Relaxed point defects in Sc3In2Te6 (C2/m)

Each is one defect in a periodic cell, named by the atoms that it adds and removes. Nearby atoms may have rearranged, and its site needn't be the most stable one. Unless it was free, the lattice is the bulk crystal's, which may come from another functional.

One interstitial Cl atom (ClIn12Sc18Te36), relaxed in r2SCAN+rVV10 with the lattice free:
67
Lattice="-9.5348 0.0343 -15.4213 20.3506 -6.28 15.4048 -40.7173 0.0409 -30.7725" pbc="T T T"
In -39.51 -2.024 -34.655
Te -34.769 -2.02 -32.607
Sc -33.555 -4.161 -31
Sc -37.154 -1.937 -30.859
Te -32.29 -2.044 -29.563
Te -28.654 -4.09 -29.225
Te -33.073 -0.838 -27.07
In -31.092 -4.074 -26.953
In -27.542 -2.005 -26.958
Te -22.779 -2.062 -24.755
Te -26.396 -4.125 -24.728
Te -29.987 -2.031 -24.692
Te -22.793 -6.183 -24.373
Sc -28.78 -4.09 -23.062
Sc -25.178 -2.072 -23.068
Sc -21.55 -0.043 -23.069
Sc -21.521 -4.013 -22.986
Te -27.579 -2.052 -21.359
Te -20.329 -6.195 -21.339
Te -23.986 -4.107 -21.337
Te -20.31 -2.002 -21.339
In -15.553 -2.021 -19.37
In -19.153 -4.142 -19.273
In -22.796 -2.001 -19.243
Te -14.369 -4.064 -17.257
Te -21.564 -4.114 -17.171
Te -17.895 -2.02 -17.197
Te -14.451 0.024 -17.168
Te -17.995 -6.191 -17.141
Sc -13.163 -6.141 -15.632
Sc -20.251 -2.066 -15.554
Sc -16.76 -4.082 -15.503
Sc -13.166 -2.043 -15.502
Sc -20.378 -6.205 -15.446
Sc -16.788 0.001 -15.42
Cl -15.535 -6.141 -14.308
Te -11.993 -4.114 -13.867
Te -8.402 -6.209 -13.846
Te -15.56 -2.059 -13.781
Te -8.323 -1.973 -13.778
In -7.402 -4.223 -11.566
In -10.852 -1.995 -11.591
In -14.42 -4.181 -11.535
Te -5.942 -2.031 -9.455
Te -9.678 -4.181 -9.355
Te -6.021 -6.222 -9.298
Te -2.364 -4.186 -9.301
Sc -8.487 -2.116 -7.713
Sc -8.426 -6.235 -7.646
Sc -4.818 -4.137 -7.646
Sc -1.129 -2.106 -7.567
Te -3.597 -6.229 -5.991
Te 0.007 -4.202 -5.972
Te -7.224 -4.11 -6.01
Te -3.624 -2.074 -5.959
Te -7.277 -0.012 -6.013
In -2.389 -4.156 -3.891
In 4.757 -4.135 -3.918
Te -1.2 -6.181 -1.79
Te -1.216 -2.059 -1.786
Te 2.437 -4.107 -1.664
Sc -0.015 -4.059 -0.049
Te 8.384 -6.205 1.525
Te 4.836 -4.006 1.673
In 5.675 -2.819 4.127
Te 10.727 -6.261 6.067
Sc 15.442 -6.207 7.804
